Relaxed structures from a DFT study of AlMe3 adsorbed on fluorinated bixbyite Y2O3(111), with 9.3 F per nm²

They can include metastable forms and reference structures, such as a clean host or a free molecule. Learned potentials proposed many of the starting structures, and made any amorphous part.

A slab (AlC3F18H9O63Y48), relaxed in r2SCAN+rVV10 with the first 40 atoms held:
142
Lattice="14.9658 0 0 -7.4829 12.9608 0 0 0 29" pbc="T T F"
O -0.028 6.558 5
O -1.793 9.699 5
O 1.81 9.658 5.001
O 3.585 6.307 5.317
O -3.818 6.697 5.316
O 0.222 12.912 5.317
O 9.199 3.11 5.449
O 7.665 6.412 5.45
O 10.955 0.029 5.457
O 5.573 3.434 5.451
O 2.027 3.454 5.459
O 9.457 9.473 5.458
Y 7.277 2.026 5.811
Y 9.565 5.29 5.811
Y 5.596 5.64 5.811
Y -0.003 8.639 5.75
Y -1.866 5.791 5.893
Y 3.393 8.45 5.894
Y -1.538 11.675 5.894
Y 11.103 2.109 6.04
Y 3.754 2.286 6.041
Y 1.62 5.535 6.039
Y 7.582 8.562 6.041
Y -3.504 8.785 6.039
Y 1.873 11.597 6.039
Y 0.318 2.337 6.259
Y -5.621 11.512 6.259
Y 5.294 12.068 6.259
O 1.976 0.774 6.368
O 13.301 1.325 6.368
O 7.161 10.857 6.368
O 5.379 0.816 6.641
O 11.563 4.25 6.64
O 5.496 7.889 6.642
O -0.355 4.382 6.806
O 3.86 10.463 6.805
O -3.515 11.072 6.805
O -1.696 7.598 7.076
O 1.743 7.694 7.076
O -0.058 10.624 7.076
O 7.543 2.291 7.984
O 5.672 5.309 7.972
O 9.228 5.397 7.98
O 11.06 1.893 8.205
O 3.569 2.447 8.216
O 7.796 8.621 8.211
O -4.037 8.645 8.35
O 2.054 12.117 8.333
O 0.313 2.213 8.428
O 1.978 5.154 8.352
O -5.745 11.554 8.42
O 5.407 12.135 8.423
Y 11.037 4.181 8.828
Y 5.818 7.448 8.82
Y 7.199 10.739 8.85
Y 2.058 0.868 8.857
Y 5.585 1.321 8.915
Y 13.177 1.356 8.861
Y 0.015 4.364 9.022
Y -3.711 10.757 8.995
Y 3.69 10.784 8.99
Y 9.122 1.187 9.105
Y 3.933 4.464 9.135
Y 9.363 7.299 9.13
Y 7.483 4.316 9.153
Y 1.852 7.303 9.195
Y -2.103 7.698 9.196
Y 0.239 10.916 9.183
O -3.526 12.898 9.612
F -0.001 0 9.697
O 7.26 0.032 9.728
O -1.973 3.474 9.697
O -0.195 6.543 9.698
O 1.922 9.54 9.693
O 5.458 9.509 9.668
O -1.726 9.845 9.684
O 11.287 6.221 9.841
O 3.914 6.669 9.825
O 5.675 3.299 9.9
O 9.345 3.311 9.951
O 7.421 6.416 9.959
O 12.943 1.005 11.152
O 1.893 1.212 11.184
O 7.579 10.714 11.177
O 0.187 4.229 11.339
O -3.923 10.678 11.306
O 3.763 11.018 11.286
O 9.44 0.94 11.354
O 3.546 4.266 11.398
O 9.383 7.723 11.372
O 5.582 1.136 11.513
O 1.822 7.489 11.486
O -1.957 7.666 11.505
O 0.1 10.842 11.496
F 5.663 7.576 11.617
O 7.48 4.283 11.684
F 11.194 4.267 11.686
Y 3.738 0.021 11.81
Y 5.615 9.825 11.826
Y 0.019 0.056 11.899
Y -1.757 3.163 11.898
Y -0.062 6.478 11.94
Y 1.909 9.702 11.945
Y -1.844 9.798 11.932
Y 7.41 0.02 11.956
Y 5.532 3.235 12.042
Y 3.646 6.428 12.013
Y -3.74 6.568 12.027
Y 9.286 3.13 12.088
Y 7.554 6.428 12.091
Y 11.227 0.007 12.253
Y 9.321 9.754 12.258
Y 1.802 3.178 12.432
F -1.851 5.345 12.892
F 3.815 8.731 12.903
O -0.137 1.993 13.003
F -0.004 8.656 13.021
F -1.993 11.846 12.968
F 5.734 11.858 12.989
F -5.673 11.984 12.984
F 3.705 2.067 13.128
F 11.245 2.136 13.091
F 5.494 5.471 13.059
F 9.427 5.519 13.089
F 7.426 8.696 13.107
F 7.615 2.002 13.159
F 1.841 5.455 13.156
F -3.836 8.659 13.224
F 2.028 11.812 13.222
Al -0.072 2.08 14.823
H 2.591 3.01 14.932
H -1.97 3.938 14.917
H 6.976 12.457 15.141
C 1.554 3.238 15.213
H 1.422 4.322 15.164
H -6.281 12.818 15.367
C 0.192 0.246 15.53
H 12.373 2.388 15.468
C -1.7 3.022 15.456
H 1.553 3.002 16.287
H -1.536 3.339 16.493
H 0.037 0.256 16.616

A slab (AlC3F18H9O63Y48), relaxed in r2SCAN+rVV10 with the first 40 atoms held:
142
Lattice="14.9658 0 0 -7.4829 12.9608 0 0 0 29" pbc="T T F"
O -0.028 6.558 5
O -1.793 9.699 5
O 1.81 9.658 5.001
O 3.585 6.307 5.317
O -3.818 6.697 5.316
O 0.222 12.912 5.317
O 9.199 3.11 5.449
O 7.665 6.412 5.45
O 10.955 0.029 5.457
O 5.573 3.434 5.451
O 2.027 3.454 5.459
O 9.457 9.473 5.458
Y 7.277 2.026 5.811
Y 9.565 5.29 5.811
Y 5.596 5.64 5.811
Y -0.003 8.639 5.75
Y -1.866 5.791 5.893
Y 3.393 8.45 5.894
Y -1.538 11.675 5.894
Y 11.103 2.109 6.04
Y 3.754 2.286 6.041
Y 1.62 5.535 6.039
Y 7.582 8.562 6.041
Y -3.504 8.785 6.039
Y 1.873 11.597 6.039
Y 0.318 2.337 6.259
Y -5.621 11.512 6.259
Y 5.294 12.068 6.259
O 1.976 0.774 6.368
O 13.301 1.325 6.368
O 7.161 10.857 6.368
O 5.379 0.816 6.641
O 11.563 4.25 6.64
O 5.496 7.889 6.642
O -0.355 4.382 6.806
O 3.86 10.463 6.805
O -3.515 11.072 6.805
O -1.696 7.598 7.076
O 1.743 7.694 7.076
O -0.058 10.624 7.076
O 7.543 2.29 7.984
O 5.672 5.309 7.972
O 9.228 5.397 7.98
O 11.061 1.893 8.205
O 3.569 2.446 8.217
O 7.796 8.622 8.211
O -4.037 8.645 8.35
O 2.055 12.115 8.333
O 0.314 2.213 8.428
O 1.978 5.154 8.352
O -5.746 11.554 8.42
O 5.407 12.135 8.423
Y 11.037 4.181 8.828
Y 5.819 7.448 8.82
Y 7.198 10.74 8.849
Y 2.058 0.867 8.855
Y 5.586 1.32 8.915
Y 13.177 1.357 8.861
Y 0.016 4.364 9.022
Y -3.711 10.757 8.995
Y 3.691 10.784 8.991
Y 9.123 1.186 9.104
Y 3.934 4.465 9.134
Y 9.362 7.3 9.13
Y 7.484 4.316 9.152
Y 1.853 7.302 9.195
Y -2.103 7.698 9.196
Y 0.24 10.914 9.183
O -3.526 12.898 9.61
O 7.262 0.03 9.726
F 14.963 0.001 9.697
O -1.972 3.476 9.696
O -0.194 6.543 9.698
O 1.923 9.538 9.695
O 5.46 9.509 9.669
O -1.728 9.846 9.684
O 11.287 6.221 9.841
O 3.915 6.669 9.826
O 5.675 3.299 9.899
O 9.344 3.31 9.95
O 7.421 6.417 9.959
O 12.94 1.008 11.154
O 1.893 1.205 11.184
O 7.581 10.716 11.177
O 0.192 4.229 11.336
O -3.925 10.682 11.308
O 3.764 11.017 11.287
O 9.441 0.939 11.353
O 3.546 4.267 11.396
O 9.382 7.725 11.371
O 5.586 1.133 11.504
O 1.823 7.484 11.489
O -1.958 7.67 11.503
O 0.101 10.84 11.496
F 5.662 7.575 11.62
O 7.482 4.283 11.682
F 11.189 4.261 11.686
Y 3.741 0.021 11.808
Y 5.616 9.825 11.827
Y 0.012 0.057 11.899
Y -1.754 3.172 11.898
Y -0.062 6.477 11.94
Y 1.91 9.7 11.947
Y -1.844 9.799 11.933
Y 7.411 0.018 11.954
Y 5.535 3.233 12.041
Y 3.646 6.425 12.015
Y -3.74 6.569 12.027
Y 9.284 3.128 12.087
Y 7.555 6.428 12.09
Y 11.228 0.006 12.255
Y 9.32 9.756 12.257
Y 1.81 3.166 12.424
F -1.859 5.349 12.868
F 3.815 8.731 12.905
O -0.138 1.999 12.999
F -0.004 8.656 13.02
F -1.992 11.848 12.969
F 5.738 11.858 12.986
F -5.682 11.987 13.002
F 3.719 2.069 13.109
F 11.239 2.13 13.104
F 5.495 5.468 13.06
F 9.427 5.522 13.089
F 7.425 8.698 13.107
F 7.611 2.002 13.156
F 1.834 5.443 13.173
F -3.837 8.661 13.224
F 2.027 11.811 13.221
Al -0.094 2.141 14.813
H 12.448 3.239 14.945
H 2.109 3.924 14.887
H 2.571 2.246 15.216
C 1.731 2.945 15.212
H -1.277 4.464 15.197
H -6.966 12.57 15.167
C -1.521 3.411 15.367
H 6.285 12.824 15.476
C 14.758 0.32 15.582
H 1.508 3.133 16.272
H -1.649 3.301 16.451
H -0.005 0.354 16.659

A slab (AlC3F18H9O63Y48), relaxed in r2SCAN+rVV10 with the first 40 atoms held:
142
Lattice="14.9658 0 0 -7.4829 12.9608 0 0 0 29" pbc="T T F"
O -0.028 6.558 5
O -1.793 9.699 5
O 1.81 9.658 5.001
O 3.585 6.307 5.317
O -3.818 6.697 5.316
O 0.222 12.912 5.317
O 9.199 3.11 5.449
O 7.665 6.412 5.45
O 10.955 0.029 5.457
O 5.573 3.434 5.451
O 2.027 3.454 5.459
O 9.457 9.473 5.458
Y 7.277 2.026 5.811
Y 9.565 5.29 5.811
Y 5.596 5.64 5.811
Y -0.003 8.639 5.75
Y -1.866 5.791 5.893
Y 3.393 8.45 5.894
Y -1.538 11.675 5.894
Y 11.103 2.109 6.04
Y 3.754 2.286 6.041
Y 1.62 5.535 6.039
Y 7.582 8.562 6.041
Y -3.504 8.785 6.039
Y 1.873 11.597 6.039
Y 0.318 2.337 6.259
Y -5.621 11.512 6.259
Y 5.294 12.068 6.259
O 1.976 0.774 6.368
O 13.301 1.325 6.368
O 7.161 10.857 6.368
O 5.379 0.816 6.641
O 11.563 4.25 6.64
O 5.496 7.889 6.642
O -0.355 4.382 6.806
O 3.86 10.463 6.805
O -3.515 11.072 6.805
O -1.696 7.598 7.076
O 1.743 7.694 7.076
O -0.058 10.624 7.076
O 7.543 2.29 7.984
O 5.672 5.309 7.972
O 9.228 5.398 7.98
O 11.061 1.893 8.205
O 3.569 2.446 8.217
O 7.795 8.622 8.211
O -4.037 8.645 8.35
O 2.055 12.115 8.333
O 0.314 2.213 8.428
O 1.979 5.154 8.351
O -5.746 11.554 8.42
O 5.407 12.135 8.423
Y 11.037 4.181 8.828
Y 5.818 7.448 8.82
Y 7.198 10.74 8.85
Y 2.058 0.867 8.855
Y 5.586 1.32 8.915
Y 13.176 1.357 8.861
Y 0.016 4.364 9.021
Y -3.711 10.757 8.995
Y 3.691 10.784 8.991
Y 9.123 1.186 9.104
Y 3.934 4.465 9.134
Y 9.362 7.3 9.13
Y 7.484 4.316 9.152
Y 1.853 7.302 9.195
Y -2.103 7.698 9.196
Y 0.24 10.914 9.183
O -3.526 12.898 9.61
O 7.262 0.03 9.726
F 14.963 0.001 9.697
O -1.972 3.477 9.696
O -0.194 6.544 9.698
O 1.923 9.538 9.695
O 5.459 9.509 9.669
O -1.728 9.846 9.684
O 11.287 6.221 9.841
O 3.915 6.669 9.826
O 5.676 3.299 9.899
O 9.344 3.31 9.949
O 7.421 6.417 9.959
O 12.94 1.009 11.153
O 1.893 1.206 11.184
O 7.58 10.716 11.177
O 0.193 4.229 11.336
O -3.925 10.682 11.308
O 3.763 11.017 11.287
O 9.441 0.939 11.353
O 3.546 4.267 11.395
O 9.381 7.726 11.371
O 5.586 1.133 11.503
O 1.823 7.484 11.49
O -1.958 7.67 11.503
O 0.1 10.84 11.496
F 5.662 7.574 11.62
O 7.482 4.284 11.682
F 11.189 4.261 11.686
Y 3.741 0.021 11.808
Y 5.615 9.825 11.827
Y 0.012 0.058 11.899
Y -1.754 3.173 11.898
Y -0.062 6.477 11.94
Y 1.91 9.7 11.947
Y -1.844 9.799 11.933
Y 7.411 0.018 11.954
Y 5.535 3.233 12.041
Y 3.645 6.424 12.015
Y -3.74 6.569 12.027
Y 9.284 3.128 12.087
Y 7.555 6.428 12.09
Y 11.228 0.006 12.255
Y 9.32 9.756 12.257
Y 1.81 3.166 12.424
F -1.859 5.35 12.866
F 3.814 8.731 12.905
O -0.139 2 12.998
F -0.004 8.656 13.02
F -1.992 11.849 12.969
F 5.738 11.858 12.985
F -5.683 11.988 13.002
F 3.719 2.07 13.109
F 11.239 2.13 13.104
F 5.495 5.468 13.06
F 9.427 5.522 13.089
F 7.426 8.698 13.107
F 7.611 2.002 13.156
F 1.835 5.441 13.174
F -3.837 8.662 13.223
F 2.026 11.812 13.221
Al -0.098 2.144 14.813
H 12.454 3.27 14.935
H 2.127 3.902 14.891
H 2.564 2.218 15.222
C 1.734 2.929 15.216
H -1.255 4.478 15.193
H -7.009 12.562 15.152
C -1.514 3.428 15.36
H 6.251 12.845 15.483
C 14.733 0.322 15.58
H 1.511 3.121 16.276
H -1.647 3.319 16.444
H -0.015 0.349 16.654

A slab (AlC3F18H9O63Y48), relaxed in r2SCAN+rVV10 with the first 40 atoms held:
142
Lattice="14.9658 0 0 -7.4829 12.9608 0 0 0 29" pbc="T T F"
O -0.028 6.558 5
O -1.793 9.699 5
O 1.81 9.658 5.001
O 3.585 6.307 5.317
O -3.818 6.697 5.316
O 0.222 12.912 5.317
O 9.199 3.11 5.449
O 7.665 6.412 5.45
O 10.955 0.029 5.457
O 5.573 3.434 5.451
O 2.027 3.454 5.459
O 9.457 9.473 5.458
Y 7.277 2.026 5.811
Y 9.565 5.29 5.811
Y 5.596 5.64 5.811
Y -0.003 8.639 5.75
Y -1.866 5.791 5.893
Y 3.393 8.45 5.894
Y -1.538 11.675 5.894
Y 11.103 2.109 6.04
Y 3.754 2.286 6.041
Y 1.62 5.535 6.039
Y 7.582 8.562 6.041
Y -3.504 8.785 6.039
Y 1.873 11.597 6.039
Y 0.318 2.337 6.259
Y -5.621 11.512 6.259
Y 5.294 12.068 6.259
O 1.976 0.774 6.368
O 13.301 1.325 6.368
O 7.161 10.857 6.368
O 5.379 0.816 6.641
O 11.563 4.25 6.64
O 5.496 7.889 6.642
O -0.355 4.382 6.806
O 3.86 10.463 6.805
O -3.515 11.072 6.805
O -1.696 7.598 7.076
O 1.743 7.694 7.076
O -0.058 10.624 7.076
O 7.543 2.291 7.984
O 5.672 5.309 7.972
O 9.228 5.397 7.98
O 11.06 1.893 8.205
O 3.569 2.447 8.217
O 7.796 8.621 8.211
O -4.037 8.645 8.35
O 2.054 12.117 8.333
O 0.313 2.213 8.428
O 1.978 5.154 8.352
O -5.745 11.554 8.42
O 5.407 12.135 8.423
Y 11.037 4.181 8.828
Y 5.818 7.448 8.82
Y 7.199 10.739 8.85
Y 2.058 0.868 8.857
Y 5.585 1.321 8.915
Y 13.177 1.356 8.861
Y 0.015 4.364 9.022
Y -3.711 10.756 8.995
Y 3.69 10.784 8.99
Y 9.122 1.187 9.105
Y 3.933 4.464 9.135
Y 9.363 7.299 9.13
Y 7.483 4.316 9.153
Y 1.853 7.303 9.195
Y -2.103 7.697 9.196
Y 0.239 10.916 9.183
O -3.525 12.898 9.611
F 0 0 9.697
O 7.26 0.032 9.728
O -1.973 3.474 9.697
O -0.195 6.542 9.698
O 1.922 9.54 9.693
O 5.459 9.509 9.668
O -1.726 9.844 9.684
O 11.287 6.221 9.841
O 3.914 6.669 9.825
O 5.675 3.299 9.9
O 9.345 3.311 9.951
O 7.421 6.416 9.96
O 12.943 1.005 11.152
O 1.894 1.211 11.184
O 7.579 10.714 11.178
O 0.187 4.229 11.338
O -3.923 10.677 11.305
O 3.763 11.018 11.286
O 9.44 0.94 11.354
O 3.547 4.266 11.397
O 9.383 7.722 11.372
O 5.582 1.136 11.512
O 1.822 7.489 11.486
O -1.957 7.666 11.505
O 0.1 10.842 11.496
F 5.663 7.575 11.617
O 7.48 4.283 11.684
F 11.194 4.267 11.687
Y 3.738 0.021 11.81
Y 5.615 9.825 11.826
Y 0.019 0.056 11.9
Y -1.757 3.163 11.897
Y -0.062 6.478 11.94
Y 1.909 9.702 11.945
Y -1.844 9.798 11.932
Y 7.41 0.02 11.956
Y 5.532 3.235 12.043
Y 3.646 6.428 12.013
Y -3.74 6.568 12.028
Y 9.286 3.13 12.088
Y 7.555 6.428 12.091
Y 11.227 0.007 12.253
Y 9.322 9.754 12.258
Y 1.802 3.178 12.431
F -1.851 5.343 12.893
F 3.815 8.731 12.903
O -0.136 1.993 13.003
F -0.004 8.656 13.021
F -1.993 11.846 12.968
F 5.734 11.858 12.989
F -5.672 11.984 12.983
F 3.705 2.066 13.127
F 11.246 2.136 13.091
F 5.495 5.47 13.06
F 9.427 5.519 13.089
F 7.426 8.696 13.107
F 7.615 2.002 13.158
F 1.841 5.454 13.156
F -3.836 8.659 13.225
F 2.028 11.812 13.222
Al -0.069 2.075 14.822
H 2.592 3.014 14.927
H -1.967 3.93 14.928
H 7.005 12.443 15.12
C 1.555 3.236 15.212
H 1.419 4.32 15.167
H -6.26 12.825 15.374
C 0.205 0.24 15.523
H 12.375 2.375 15.464
C -1.699 3.009 15.46
H 1.558 2.997 16.285
H -1.538 3.317 16.501
H 0.032 0.241 16.606

A slab (AlC3F18H9O63Y48), relaxed in r2SCAN+rVV10 with the first 40 atoms held:
142
Lattice="14.9658 0 0 -7.4829 12.9608 0 0 0 29" pbc="T T F"
O -0.028 6.558 5
O -1.793 9.699 5
O 1.81 9.658 5.001
O 3.585 6.307 5.317
O -3.818 6.697 5.316
O 0.222 12.912 5.317
O 9.199 3.11 5.449
O 7.665 6.412 5.45
O 10.955 0.029 5.457
O 5.573 3.434 5.451
O 2.027 3.454 5.459
O 9.457 9.473 5.458
Y 7.277 2.026 5.811
Y 9.565 5.29 5.811
Y 5.596 5.64 5.811
Y -0.003 8.639 5.75
Y -1.866 5.791 5.893
Y 3.393 8.45 5.894
Y -1.538 11.675 5.894
Y 11.103 2.109 6.04
Y 3.754 2.286 6.041
Y 1.62 5.535 6.039
Y 7.582 8.562 6.041
Y -3.504 8.785 6.039
Y 1.873 11.597 6.039
Y 0.318 2.337 6.259
Y -5.621 11.512 6.259
Y 5.294 12.068 6.259
O 1.976 0.774 6.368
O 13.301 1.325 6.368
O 7.161 10.857 6.368
O 5.379 0.816 6.641
O 11.563 4.25 6.64
O 5.496 7.889 6.642
O -0.355 4.382 6.806
O 3.86 10.463 6.805
O -3.515 11.072 6.805
O -1.696 7.598 7.076
O 1.743 7.694 7.076
O -0.058 10.624 7.076
O 7.559 2.272 7.988
O 5.684 5.31 7.971
O 9.23 5.39 7.982
O 11.057 1.887 8.207
O 3.578 2.443 8.211
O 7.791 8.623 8.212
O 1.984 5.152 8.343
O -4.04 8.647 8.344
O 2.046 12.111 8.346
O 0.322 2.215 8.425
O -5.745 11.555 8.418
O 5.403 12.134 8.425
Y 2.066 0.86 8.84
Y 11.042 4.176 8.835
Y 5.819 7.451 8.823
Y 5.589 1.317 8.904
Y 13.179 1.355 8.858
Y 7.2 10.741 8.858
Y 0.008 4.375 9
Y -3.714 10.755 8.993
Y 3.691 10.8 9.009
Y 9.133 1.179 9.138
Y 3.945 4.462 9.121
Y 9.361 7.298 9.125
Y 7.489 4.311 9.154
Y 1.858 7.29 9.189
Y -2.105 7.701 9.19
Y 0.239 10.916 9.194
O -3.507 12.887 9.602
F -0.006 0.009 9.705
O -1.963 3.464 9.681
O -0.197 6.561 9.678
O 1.927 9.527 9.708
O 5.438 9.517 9.677
O -1.728 9.846 9.69
O 7.26 0.037 9.758
O 11.287 6.229 9.825
O 3.918 6.668 9.824
O 5.687 3.285 9.896
O 9.346 3.296 9.958
O 7.426 6.416 9.952
O 1.937 1.198 11.13
O 7.599 10.668 11.145
O 12.909 0.992 11.157
O 0.196 4.287 11.28
O -3.93 10.681 11.307
O 9.46 0.925 11.428
O 3.567 4.265 11.358
O 9.384 7.712 11.375
O 3.738 11.042 11.368
O 5.549 1.139 11.546
O 1.816 7.436 11.5
O -1.96 7.651 11.502
O 0.107 10.835 11.508
F 11.195 4.293 11.634
F 5.677 7.564 11.608
O 7.483 4.293 11.669
Y 3.727 0.01 11.805
Y 5.626 9.824 11.827
Y 0.03 0.129 11.916
Y -1.713 3.159 11.898
Y -0.08 6.459 11.926
Y 1.898 9.633 11.937
Y -1.85 9.789 11.933
Y 7.375 0.028 11.972
Y 5.53 3.242 12.043
Y 3.653 6.395 12.014
Y -3.744 6.559 12.017
Y 9.296 3.145 12.091
Y 7.56 6.428 12.084
Y 9.31 9.755 12.245
Y 11.296 0.052 12.331
Y 1.768 3.145 12.316
O -0.077 2.051 12.889
F -1.844 5.31 12.926
F 3.826 8.689 12.858
F -0.015 8.636 13.007
F -2.002 11.832 12.965
F 5.84 11.844 12.976
F -5.7 11.996 13.01
F 7.585 2.044 13.13
F 11.308 2.246 13.08
F 5.495 5.459 13.069
F 9.433 5.503 13.097
F 7.424 8.697 13.121
F 3.628 2.118 13.176
F 1.863 5.332 13.213
F -3.826 8.659 13.216
F 1.865 11.791 13.269
H 4.667 12.429 14.865
H 11.197 0.965 14.998
H 1.422 9.269 15.059
Al 2.035 11.8 15.096
H 3.175 9.443 15.192
C 3.73 12.858 15.242
H 7.831 0.815 15.342
H -0.511 12.238 15.25
C 2.221 9.879 15.501
C 0.389 12.725 15.648
H 3.887 12.849 16.33
H 2.143 9.71 16.581
H 0.264 12.72 16.736
